Relaxed structures from a DFT study of N on O's site in amorphous In-Ga-Zn oxide (In:Ga:Zn = 2:1:1)

They can include metastable forms and reference structures, such as a clean host or a free molecule. Learned potentials proposed many of the starting structures, and made any amorphous part.

A periodic cell (Ga18In36NO98Zn18, charge +1), relaxed in r2SCAN:
171
Lattice="13.1053 0 0 0 13.1053 0 0 0 13.1053" pbc="T T T"
O 4.87 11.385 0.098
O 2.212 2.071 0.282
O 2.323 5.443 0.289
O 10.531 6.794 0.338
O 8.943 4.408 0.364
In 11.085 4.676 0.421
In 2.787 11.052 0.47
Zn 11.844 11.569 0.457
In 8.574 13.084 0.537
O 6.496 0.481 0.596
O 12.395 1.156 0.575
Ga 1.055 0.669 0.7
In 8.062 6.356 0.747
In 4.388 5.57 0.867
Ga 9.037 9.82 0.884
In 5.721 2.376 1.08
O 7.825 8.411 1.055
O 1.87 9.317 1.238
In 1.07 6.874 1.306
O 10.331 12.392 1.519
O 12.665 5.441 1.595
O 4.913 8.665 1.621
O 6.279 5.781 1.832
O 8.915 1.563 1.983
In 10.979 1.314 2.096
O 12.68 11.197 2.107
In 5.45 12.16 2.058
O 4.446 1.244 2.346
In 2.666 2.512 2.327
O 10.91 3.458 2.307
O 12.716 8.076 2.409
Ga 0.462 9.677 2.383
O 1.579 0.356 2.466
In 8.847 3.853 2.523
In 10.694 7.637 2.5
O 9.906 9.601 2.499
O 7.032 10.808 2.519
O 3.566 11.202 2.475
O 6.888 3.044 2.61
O 3.956 4.205 2.556
O 9.246 6.068 2.715
O 2.644 7.008 2.66
In 6.612 8.774 2.817
O 0.664 2.856 2.931
In 3.293 8.981 2.932
In 10.936 11.329 3.31
In 12.568 4.41 3.36
Zn 7.693 1.328 3.465
In 5.923 4.592 3.668
Zn 3.097 5.537 3.742
Zn 2.335 12.04 3.732
O 6.34 0.049 3.765
O 11.582 0.461 3.909
O 1.518 9.869 3.957
In 0.459 1.138 4.158
Zn 7.6 11.584 4.222
Ga 4.728 1.182 4.259
O 2.881 2.074 4.448
O 6.973 7.567 4.443
O 4.807 9.111 4.373
O 7.916 4.506 4.586
O 10.364 7.848 4.688
O 9.432 11.697 4.693
O 4.715 5.802 4.789
In 8.686 6.478 4.835
O 8.831 1.733 4.945
O 3.954 12.687 4.907
O 1.748 4.995 5.045
O 11.638 5.03 5.044
O 11.987 10.469 5.068
O 5.626 2.587 5.175
Zn 10.067 0.351 5.279
Ga 5.154 7.513 5.339
O 1.143 12.607 5.29
Ga 0.377 9.375 5.352
Zn 4.77 10.847 5.391
Ga 2.064 3.243 5.62
O 0.396 7.515 5.588
O 0.31 2.578 5.748
Zn 10.363 9.583 5.714
O 6.656 10.768 5.722
In 7.728 2.969 6.126
O 3.168 7.725 6.097
Ga 1.876 6.454 6.215
In 11.58 6.834 6.23
In 12.05 3.788 6.675
In 2.813 12.822 6.732
O 9.559 6.305 6.804
O 3.598 10.898 6.902
In 12.828 12.105 6.864
O 10.956 0.108 7.001
Zn 4.852 2.423 7.015
O 5.774 7.309 7.023
O 0.783 10.206 6.984
O 2.936 2.9 7.145
O 10.003 3.364 7.216
O 9.354 10.219 7.226
Ga 7.551 10.463 7.211
O 11.344 8.591 7.365
In 2.595 9.194 7.468
O 6.813 1.84 7.69
O 7.465 4.496 7.701
O 1.101 0.33 7.869
O 4.365 0.584 7.903
O 2.124 5.428 7.881
O 12.33 5.532 7.886
Zn 5.859 5.647 7.895
Ga 9.218 4.954 7.974
Zn 6.196 0.061 8.117
Zn 10.585 1.75 8.111
O 1.055 7.921 8.329
O 7.587 11.941 8.34
O 4.959 3.978 8.433
Zn 5.282 8.341 8.512
In 9.979 11.945 8.509
O 12.335 2.756 8.622
Ga 3.089 3.965 8.717
O 7.046 9.272 8.657
In 9.786 8.555 8.776
In 12.721 9.344 8.811
O 12.079 11.388 8.791
Ga 0.781 6.23 8.876
Ga 0.721 1.687 9.044
N 7.831 7.98 8.96
Zn 6.647 3.196 9.109
O 3.753 9.189 9.185
Zn 3.411 0.646 9.618
O 9.891 0.74 9.554
O 2.299 2.449 9.698
O 9.721 4.998 9.741
O 5.516 6.692 9.718
In 11.669 4.375 9.918
O 9.365 10.51 9.958
O 2.489 12.06 9.983
O 11.374 8.185 10.096
Ga 3.664 10.685 10.213
In 7.303 10.846 10.345
O 5.284 11.517 10.281
O 0.228 5.43 10.417
O 0.103 0.924 10.589
O 7.735 2.891 10.612
O 3.288 4.667 10.571
O 2.405 7.126 10.625
Ga 7.069 7.415 10.621
O 0.672 9.861 10.601
Ga 8.537 1.251 10.721
In 0.469 11.957 10.716
Ga 4.077 6.362 10.806
O 7.417 12.942 10.971
O 4.408 1.3 11.138
Zn 8.549 4.457 11.408
Ga 1.725 8.616 11.432
O 6.612 9.082 11.35
Zn 10.127 10.995 11.606
Zn 1.552 5.631 11.716
O 7.786 6.213 11.748
In 11.54 1.289 11.753
In 3.266 2.906 11.782
O 11.439 3.494 11.805
O 11.67 12.142 11.756
O 3.225 9.718 11.864
In 5.542 12.905 11.883
In 11.56 8.023 12.122
O 9.541 1.223 12.274
O 4.755 6.942 12.405
O 0.486 7.671 12.498
In 5.169 9.024 12.772
O 8.451 11.14 12.814
O 1.312 12.238 12.802
O 4.84 3.694 12.948
O 10.727 9.715 12.976

A periodic cell (Ga18In36NO98Zn18, charge +1), relaxed in HSE06:
171
Lattice="13.1053 0 0 0 13.1053 0 0 0 13.1053" pbc="T T T"
O 4.86 11.391 0.109
O 2.204 2.103 0.302
O 8.962 4.425 0.347
O 2.359 5.514 0.286
O 10.545 6.796 0.337
In 11.094 4.686 0.411
In 2.795 11.051 0.482
Zn 11.8 11.543 0.486
In 8.587 13.103 0.539
O 6.505 0.469 0.601
O 12.403 1.176 0.606
Ga 1.063 0.689 0.731
In 8.088 6.366 0.717
In 4.429 5.517 0.796
Ga 9.031 9.824 0.888
In 5.716 2.344 1.087
O 7.838 8.404 1.061
O 1.857 9.344 1.245
In 1.063 6.881 1.304
O 10.325 12.415 1.545
O 12.697 5.41 1.556
O 4.889 8.654 1.607
O 6.297 5.779 1.773
O 8.92 1.585 1.971
In 10.976 1.32 2.112
O 12.654 11.182 2.128
In 5.452 12.139 2.058
O 4.433 1.254 2.343
In 2.669 2.531 2.346
O 10.902 3.467 2.292
O 12.685 8.078 2.372
Ga 0.448 9.67 2.395
O 1.569 0.376 2.494
In 8.842 3.861 2.483
O 3.962 4.229 2.52
In 10.674 7.654 2.508
O 9.903 9.609 2.497
O 6.996 10.779 2.539
O 3.566 11.204 2.48
O 6.885 3.062 2.582
O 9.252 6.069 2.701
O 2.515 7.066 2.755
In 6.589 8.755 2.794
In 3.277 8.987 2.93
O 0.685 2.879 2.977
In 12.552 4.412 3.324
In 10.921 11.326 3.326
Zn 7.692 1.345 3.458
In 5.939 4.641 3.603
O 6.336 0.055 3.731
Zn 3.102 5.559 3.706
Zn 2.331 12.055 3.735
O 11.589 0.503 3.914
O 1.501 9.871 3.961
In 0.457 1.154 4.181
Zn 7.581 11.577 4.226
Ga 4.726 1.177 4.252
O 6.98 7.565 4.413
O 4.792 9.091 4.362
O 2.903 2.09 4.45
O 7.895 4.512 4.55
O 4.731 5.822 4.732
O 10.361 7.822 4.686
O 9.415 11.752 4.661
In 8.68 6.468 4.817
O 3.952 12.691 4.91
O 8.804 1.743 4.956
O 11.709 5.025 5.04
O 11.964 10.424 5.045
O 1.802 4.996 5.059
O 5.622 2.566 5.179
Zn 10.071 0.379 5.277
Ga 5.164 7.509 5.329
O 1.128 12.622 5.312
Ga 0.369 9.373 5.356
Zn 4.754 10.823 5.393
Ga 2.083 3.248 5.625
O 0.399 7.52 5.641
O 6.64 10.766 5.734
O 0.341 2.57 5.78
Zn 10.389 9.534 5.755
In 7.665 2.971 6.086
O 3.177 7.72 6.149
Ga 1.893 6.446 6.212
In 11.576 6.816 6.227
In 12.083 3.786 6.673
In 2.811 12.81 6.725
O 9.564 6.253 6.756
O 3.544 10.881 6.869
In 12.844 12.118 6.905
O 10.975 0.098 6.992
Zn 4.838 2.421 7.023
O 5.789 7.296 7.005
O 0.752 10.201 6.989
O 2.94 2.92 7.159
O 10.066 3.351 7.203
O 9.349 10.222 7.224
Ga 7.548 10.452 7.209
O 11.316 8.551 7.399
In 2.559 9.189 7.483
O 6.793 1.843 7.67
O 7.49 4.47 7.677
O 1.124 0.323 7.893
O 4.349 0.563 7.897
Ga 9.252 4.911 7.941
O 2.116 5.439 7.897
O 12.332 5.525 7.874
Zn 5.896 5.642 7.896
Zn 6.195 0.064 8.077
Zn 10.617 1.739 8.108
O 7.562 11.925 8.33
O 4.965 3.99 8.445
O 1.038 7.946 8.403
Zn 5.275 8.326 8.492
In 9.971 11.943 8.488
O 12.362 2.753 8.639
Ga 3.094 3.974 8.728
O 7.046 9.258 8.65
In 9.775 8.583 8.815
In 12.696 9.354 8.831
O 12.045 11.371 8.774
Ga 0.753 6.231 8.86
N 7.83 8.015 8.975
Ga 0.734 1.679 9.065
Zn 6.663 3.185 9.093
O 3.76 9.211 9.159
O 9.841 0.721 9.498
Zn 3.419 0.623 9.621
O 2.308 2.446 9.713
O 9.75 4.958 9.711
O 5.522 6.696 9.709
In 11.689 4.352 9.928
O 9.344 10.537 9.958
O 2.486 12.047 10.014
O 11.347 8.236 10.134
Ga 3.663 10.675 10.222
In 7.282 10.848 10.319
O 5.276 11.506 10.305
O 0.219 5.446 10.415
O 0.093 0.91 10.598
O 7.745 2.876 10.603
O 3.288 4.66 10.591
O 2.433 7.142 10.649
Ga 7.062 7.428 10.621
O 0.666 9.879 10.616
Ga 8.537 1.232 10.705
Ga 4.088 6.356 10.796
In 0.495 11.961 10.786
O 7.409 12.931 10.974
O 4.391 1.26 11.165
Zn 8.556 4.459 11.377
Ga 1.717 8.622 11.428
O 6.604 9.092 11.358
Zn 10.117 11.014 11.606
Zn 1.566 5.649 11.706
O 7.814 6.227 11.725
In 11.566 1.29 11.796
In 3.269 2.874 11.778
O 11.457 3.49 11.816
O 11.685 12.142 11.784
O 3.225 9.713 11.872
In 5.55 12.888 11.895
In 11.566 8.038 12.145
O 9.56 1.19 12.243
O 4.809 6.92 12.379
O 0.483 7.685 12.5
In 5.15 9.004 12.762
O 8.464 11.162 12.848
O 1.349 12.268 12.832
O 4.853 3.643 12.932
O 10.713 9.721 12.973

A periodic cell (Ga18In36NO98Zn18, net moment 1 μB), relaxed in r2SCAN:
171
Lattice="13.1053 0 0 0 13.1053 0 0 0 13.1053" pbc="T T T"
O 4.886 11.362 0.078
O 2.175 2.065 0.231
O 2.313 5.433 0.272
O 10.545 6.767 0.344
O 8.967 4.362 0.423
In 11.104 4.647 0.434
In 2.797 11.034 0.449
O 12.374 1.093 0.547
Zn 11.828 11.557 0.452
O 6.495 0.489 0.577
In 8.573 13.087 0.638
Ga 1.043 0.642 0.665
In 8.021 6.301 0.839
In 4.375 5.583 0.885
Ga 9.018 9.823 0.926
In 5.71 2.374 1.068
O 7.832 8.385 1.07
O 1.873 9.304 1.227
In 1.065 6.857 1.29
O 10.353 12.385 1.545
O 12.672 5.428 1.62
O 4.935 8.701 1.584
O 6.23 5.777 1.91
In 5.45 12.144 2.024
In 11.011 1.307 2.113
O 8.928 1.529 2.092
O 12.679 11.171 2.096
O 4.382 1.246 2.277
In 2.618 2.536 2.268
O 10.927 3.445 2.334
O 1.563 0.317 2.426
O 12.727 8.055 2.416
Ga 0.466 9.658 2.372
In 10.7 7.625 2.5
O 9.912 9.592 2.529
O 7.056 10.811 2.479
O 3.567 11.189 2.455
O 6.894 3.05 2.578
In 8.871 3.809 2.571
O 3.916 4.198 2.562
O 2.693 6.992 2.603
O 9.245 6.055 2.729
O 0.606 2.82 2.843
In 6.61 8.783 2.816
In 3.309 8.973 2.901
In 10.954 11.332 3.33
In 12.586 4.394 3.394
Zn 7.629 1.407 3.587
O 6.3 0.073 3.695
In 5.88 4.474 3.747
Zn 2.309 12.011 3.706
Zn 3.123 5.562 3.755
O 11.619 0.454 3.922
O 1.524 9.843 3.947
Zn 7.623 11.653 4.15
In 0.501 1.139 4.151
Ga 4.641 1.172 4.18
O 2.747 2.034 4.401
O 4.804 9.097 4.366
O 6.992 7.617 4.465
O 7.922 4.499 4.615
O 10.367 7.836 4.691
O 9.434 11.761 4.675
O 4.734 5.798 4.822
In 8.677 6.481 4.828
O 3.922 12.681 4.866
O 8.847 1.785 4.981
O 5.475 2.612 5.013
O 1.745 5.007 5.02
O 11.622 5.046 5.042
O 11.989 10.447 5.069
Zn 10.092 0.401 5.28
Ga 0.382 9.356 5.347
O 1.144 12.582 5.282
Ga 5.187 7.513 5.354
Zn 4.757 10.847 5.372
Ga 2.037 3.25 5.605
O 0.373 7.501 5.598
O 6.641 10.91 5.639
O 0.269 2.634 5.696
Zn 10.373 9.555 5.73
O 3.172 7.701 6.113
Ga 1.856 6.449 6.218
In 8.149 3.179 6.318
In 11.545 6.824 6.266
In 11.985 3.79 6.681
In 2.838 12.835 6.716
O 9.541 6.229 6.769
Zn 4.916 2.518 6.897
O 3.573 10.889 6.873
In 12.848 12.087 6.858
O 10.997 0.103 6.998
O 5.828 7.323 7.042
O 0.776 10.173 6.987
O 2.962 2.899 7.094
Ga 7.535 10.645 7.137
O 9.343 10.266 7.194
O 10.06 3.247 7.251
O 11.267 8.581 7.392
In 2.6 9.172 7.483
O 6.839 2.023 7.557
O 1.121 0.341 7.836
O 4.434 0.612 7.846
O 7.471 4.623 7.836
Zn 6.305 0.224 7.946
O 2.095 5.398 7.871
O 12.301 5.529 7.904
Zn 5.749 5.652 7.879
Zn 10.667 1.716 8.171
O 7.756 12.193 8.18
O 1.029 7.893 8.324
O 4.944 3.981 8.419
Ga 8.917 5.612 8.38
Zn 5.439 8.462 8.524
O 6.98 9.571 8.509
In 9.991 12.001 8.498
O 12.401 2.755 8.631
Ga 3.082 3.939 8.689
In 9.653 8.753 8.792
In 12.684 9.314 8.806
O 12.083 11.381 8.787
Ga 0.752 6.2 8.871
Ga 0.752 1.661 9.055
Zn 6.676 3.237 9.107
O 3.782 9.159 9.173
N 8.351 7.213 9.308
Zn 3.496 0.609 9.577
O 9.994 0.758 9.668
O 2.338 2.423 9.677
O 5.524 6.724 9.703
In 11.656 4.319 9.921
O 9.706 4.881 9.892
O 2.483 12.061 9.933
O 9.319 10.571 9.952
O 11.286 8.304 10.118
Ga 3.622 10.659 10.188
In 7.22 10.844 10.183
O 5.231 11.501 10.308
O 0.196 5.425 10.425
O 0.713 9.85 10.55
O 0.105 0.897 10.586
O 3.288 4.668 10.55
O 2.387 7.113 10.62
O 7.675 2.827 10.654
Ga 7.053 7.272 10.709
In 0.456 11.934 10.693
Ga 8.532 1.214 10.752
Ga 4.069 6.377 10.782
O 7.412 12.892 10.893
O 4.423 1.28 11.132
O 6.674 9.013 11.279
Ga 1.714 8.601 11.434
Zn 8.53 4.363 11.512
Zn 10.047 11.001 11.643
In 11.5 1.24 11.726
Zn 1.556 5.595 11.692
O 11.647 12.1 11.74
In 3.276 2.889 11.754
O 11.47 3.444 11.831
O 7.606 6.044 11.903
O 3.226 9.698 11.852
In 5.573 12.89 11.87
In 11.525 8.021 12.118
O 9.503 1.199 12.326
O 4.736 6.95 12.394
O 0.461 7.688 12.499
In 5.214 9.029 12.723
O 1.321 12.21 12.768
O 8.434 11.162 12.884
O 4.812 3.698 12.954
O 10.687 9.706 12.99

A periodic cell (Ga18In36NO98Zn18, net moment 1 μB), relaxed in HSE06:
171
Lattice="13.1053 0 0 0 13.1053 0 0 0 13.1053" pbc="T T T"
O 4.874 11.37 0.089
O 2.165 2.092 0.247
O 2.352 5.494 0.272
O 10.569 6.769 0.342
O 8.981 4.378 0.408
In 11.109 4.658 0.423
In 2.8 11.034 0.458
Zn 11.789 11.535 0.473
O 6.5 0.475 0.581
O 12.377 1.116 0.57
In 8.584 13.103 0.64
Ga 1.043 0.659 0.691
In 4.419 5.522 0.83
In 8.023 6.302 0.82
Ga 9.016 9.817 0.921
In 5.702 2.339 1.081
O 7.84 8.374 1.079
O 1.864 9.329 1.232
In 1.061 6.86 1.288
O 12.704 5.394 1.579
O 4.916 8.693 1.574
O 10.348 12.404 1.565
O 6.241 5.753 1.875
In 5.453 12.116 2.025
In 11.007 1.312 2.127
O 8.932 1.547 2.085
O 12.657 11.151 2.107
O 4.36 1.257 2.272
In 2.609 2.55 2.286
O 10.915 3.454 2.318
O 12.7 8.051 2.382
Ga 0.454 9.646 2.382
O 1.543 0.333 2.451
In 8.862 3.817 2.529
O 3.914 4.209 2.536
In 10.681 7.638 2.501
O 9.911 9.594 2.517
O 7.023 10.783 2.505
O 3.565 11.19 2.459
O 6.894 3.057 2.554
O 9.245 6.056 2.712
O 2.572 7.05 2.696
In 6.591 8.764 2.797
O 0.615 2.837 2.889
In 3.295 8.981 2.9
In 10.943 11.323 3.335
In 12.563 4.401 3.358
Zn 7.621 1.424 3.587
O 6.292 0.076 3.663
In 5.88 4.464 3.73
Zn 3.131 5.581 3.724
Zn 2.298 12.023 3.709
O 11.623 0.483 3.924
O 1.507 9.847 3.949
In 0.496 1.152 4.177
Ga 4.631 1.168 4.166
Zn 7.603 11.644 4.161
O 2.748 2.038 4.405
O 7.001 7.62 4.445
O 4.793 9.082 4.358
O 7.924 4.493 4.596
O 10.358 7.811 4.686
O 9.425 11.773 4.651
O 4.752 5.812 4.776
In 8.671 6.472 4.808
O 3.915 12.686 4.865
O 8.815 1.754 5.007
O 5.461 2.614 4.984
O 1.789 5.003 5.029
O 11.676 5.041 5.038
O 11.968 10.402 5.04
Zn 10.097 0.396 5.279
Ga 5.197 7.509 5.342
Ga 0.372 9.354 5.349
O 1.13 12.597 5.307
Zn 4.743 10.829 5.378
Ga 2.046 3.252 5.61
O 0.374 7.504 5.642
O 0.292 2.621 5.74
O 6.622 10.937 5.667
Zn 10.383 9.526 5.753
O 3.171 7.697 6.148
Ga 1.87 6.439 6.21
In 8.179 3.191 6.308
In 11.542 6.813 6.258
In 12.002 3.789 6.677
O 9.546 6.199 6.74
In 2.842 12.831 6.707
O 3.523 10.878 6.845
Zn 4.918 2.539 6.882
In 12.87 12.099 6.903
O 11.012 0.083 6.995
O 5.827 7.325 7.028
O 0.748 10.167 6.99
O 2.979 2.921 7.098
Ga 7.531 10.642 7.147
O 10.089 3.221 7.215
O 9.334 10.25 7.202
O 11.252 8.55 7.415
O 6.834 2.049 7.522
In 2.568 9.167 7.489
O 4.433 0.596 7.833
O 7.497 4.627 7.831
Zn 6.322 0.244 7.888
O 1.147 0.337 7.861
O 2.088 5.405 7.88
O 12.3 5.521 7.89
Zn 5.779 5.661 7.885
Zn 10.691 1.703 8.164
O 7.756 12.197 8.169
O 4.95 3.999 8.427
Ga 8.943 5.617 8.368
O 1.016 7.913 8.389
Zn 5.423 8.462 8.509
O 6.956 9.585 8.516
In 9.983 11.996 8.486
O 12.408 2.755 8.646
Ga 3.088 3.946 8.694
In 9.658 8.768 8.815
In 12.668 9.323 8.824
O 12.059 11.367 8.78
Ga 0.728 6.2 8.852
Ga 0.758 1.658 9.071
Zn 6.691 3.239 9.088
O 3.771 9.185 9.152
N 8.361 7.221 9.299
Zn 3.508 0.594 9.57
O 9.968 0.741 9.634
O 2.341 2.428 9.684
O 5.533 6.735 9.7
In 11.676 4.307 9.934
O 9.74 4.88 9.867
O 9.299 10.583 9.951
O 2.482 12.058 9.964
O 11.272 8.343 10.148
Ga 3.621 10.658 10.198
In 7.205 10.848 10.175
O 5.227 11.489 10.335
O 0.2 5.431 10.419
O 0.091 0.887 10.59
O 7.697 2.818 10.631
O 3.295 4.659 10.569
O 2.422 7.127 10.643
O 0.706 9.867 10.568
Ga 8.535 1.197 10.738
Ga 7.054 7.284 10.707
In 0.477 11.94 10.748
Ga 4.086 6.367 10.781
O 7.405 12.884 10.901
O 4.408 1.248 11.149
O 6.667 9.016 11.292
Ga 1.712 8.607 11.428
Zn 8.543 4.366 11.485
Zn 10.044 11.012 11.638
Zn 1.577 5.613 11.683
In 11.516 1.24 11.757
In 3.279 2.86 11.752
O 11.473 3.443 11.835
O 11.659 12.104 11.762
O 7.642 6.061 11.885
O 3.229 9.694 11.86
In 5.576 12.878 11.881
In 11.537 8.032 12.133
O 9.514 1.175 12.304
O 4.789 6.921 12.38
O 0.464 7.696 12.497
In 5.192 9.006 12.715
O 1.35 12.237 12.792
O 4.826 3.645 12.942
O 8.449 11.178 12.913
O 10.676 9.706 12.982

A periodic cell (Ga18In36NO98Zn18, charge -1), relaxed in r2SCAN:
171
Lattice="13.1053 0 0 0 13.1053 0 0 0 13.1053" pbc="T T T"
O 4.834 11.447 0.125
O 2.131 2.062 0.237
O 2.25 5.393 0.27
O 10.521 6.77 0.342
O 8.94 4.37 0.438
In 11.069 4.643 0.413
O 6.511 0.537 0.504
O 12.327 1.08 0.529
In 2.782 11.042 0.483
Zn 11.792 11.539 0.456
Ga 1.002 0.635 0.67
In 8.548 13.08 0.689
In 7.959 6.303 0.841
In 4.307 5.588 0.919
Ga 8.921 9.875 0.907
In 5.719 2.403 1.06
O 7.787 8.397 1.075
In 1.036 6.857 1.271
O 1.854 9.308 1.252
O 10.321 12.363 1.547
O 12.656 5.411 1.579
O 4.928 8.774 1.593
O 6.183 5.766 1.912
In 5.424 12.176 2.025
In 10.999 1.305 2.124
O 8.921 1.531 2.103
O 12.643 11.154 2.1
O 4.398 1.25 2.27
In 2.607 2.522 2.264
O 10.911 3.446 2.321
O 1.553 0.316 2.428
O 12.689 8.047 2.396
Ga 0.44 9.649 2.393
O 7.11 10.86 2.377
O 2.713 6.964 2.548
In 10.644 7.655 2.486
O 9.852 9.619 2.508
O 3.553 11.194 2.502
O 6.889 3.06 2.584
In 8.864 3.832 2.598
O 3.884 4.19 2.585
O 9.208 6.072 2.727
In 6.598 8.845 2.84
O 0.594 2.811 2.855
In 3.287 8.965 2.909
In 12.571 4.396 3.359
In 10.935 11.324 3.35
Zn 7.627 1.449 3.636
O 6.32 0.085 3.666
In 5.868 4.479 3.762
Zn 3.095 5.567 3.773
Zn 2.333 12.023 3.754
O 11.625 0.457 3.918
O 1.502 9.81 3.957
Zn 7.649 11.684 4.087
In 0.504 1.135 4.168
Ga 4.647 1.197 4.186
O 2.765 2.036 4.39
O 6.965 7.61 4.442
O 4.787 9.1 4.354
O 7.905 4.515 4.623
O 10.356 7.83 4.68
O 9.433 11.826 4.669
O 4.716 5.808 4.819
In 8.653 6.497 4.843
O 3.97 12.71 4.904
O 8.886 1.87 4.97
O 5.495 2.612 5.028
O 11.641 5.015 5.03
O 1.755 4.99 5.055
O 11.983 10.414 5.068
Zn 10.086 0.447 5.309
Ga 5.166 7.524 5.344
O 1.194 12.594 5.301
Ga 0.376 9.323 5.363
Zn 4.816 10.851 5.41
O 6.706 10.769 5.493
Ga 2.079 3.234 5.627
O 0.341 7.467 5.575
O 0.321 2.596 5.741
Zn 10.388 9.512 5.768
O 3.122 7.707 6.067
Ga 1.823 6.447 6.249
In 11.528 6.79 6.263
In 8.194 3.234 6.369
In 12.019 3.771 6.674
O 9.556 6.15 6.74
O 3.569 10.884 6.845
In 2.93 12.864 6.769
In 12.914 12.085 6.872
O 11.091 0.115 6.965
Zn 4.994 2.47 6.951
O 5.749 7.377 7.043
O 0.796 10.147 6.991
O 3.024 2.845 7.101
Ga 7.577 10.822 7.05
O 10.115 3.196 7.241
O 9.325 10.208 7.197
O 11.278 8.544 7.405
In 2.649 9.152 7.495
O 6.875 2.094 7.621
O 8.04 12.482 7.731
O 7.479 4.693 7.848
O 1.184 0.327 7.869
O 2.089 5.358 7.882
O 12.317 5.51 7.896
Zn 5.758 5.72 7.919
O 4.546 0.575 7.953
Zn 10.723 1.685 8.17
Zn 6.489 0.311 8.304
O 1.04 7.848 8.275
O 4.953 4.023 8.439
Ga 8.848 5.801 8.425
O 6.682 10.068 8.442
In 10.012 12.008 8.428
Zn 5.59 8.528 8.548
O 12.431 2.753 8.641
Ga 3.105 3.926 8.69
In 9.646 8.745 8.816
In 12.709 9.302 8.782
O 12.091 11.375 8.774
Ga 0.755 6.175 8.888
Ga 0.764 1.654 9.072
Zn 6.7 3.342 9.135
N 8.169 7.396 9.119
O 3.812 9.146 9.188
Zn 3.5 0.622 9.604
O 10.047 0.773 9.693
O 2.341 2.428 9.688
O 5.5 6.749 9.729
In 11.606 4.315 9.889
O 9.685 4.934 9.874
O 9.259 10.641 9.919
O 2.507 12.067 9.971
O 11.3 8.408 10.147
Ga 3.597 10.624 10.219
In 7.196 10.787 10.314
O 0.146 5.424 10.437
O 7.194 13.057 10.425
O 0.781 9.856 10.486
O 5.209 11.391 10.518
O 0.101 0.885 10.595
O 3.263 4.675 10.563
O 2.343 7.1 10.617
Ga 7.141 7.263 10.641
Ga 8.506 1.23 10.682
O 7.688 2.865 10.672
In 0.471 11.927 10.699
Ga 4.051 6.393 10.783
O 4.389 1.309 11.172
O 6.678 8.968 11.312
Ga 1.696 8.594 11.442
Zn 8.547 4.411 11.496
Zn 10.053 11.007 11.592
In 11.446 1.209 11.687
Zn 1.541 5.559 11.674
O 11.658 12.072 11.739
In 3.237 2.909 11.776
O 11.392 3.416 11.806
O 7.555 6.042 11.91
O 3.2 9.678 11.897
In 5.559 12.925 11.859
In 11.478 8.039 12.131
O 9.425 1.071 12.268
O 4.626 6.953 12.435
O 0.42 7.739 12.512
In 5.186 8.993 12.717
O 8.354 11.206 12.772
O 1.291 12.195 12.788
O 4.766 3.713 12.98
O 10.596 9.726 12.982
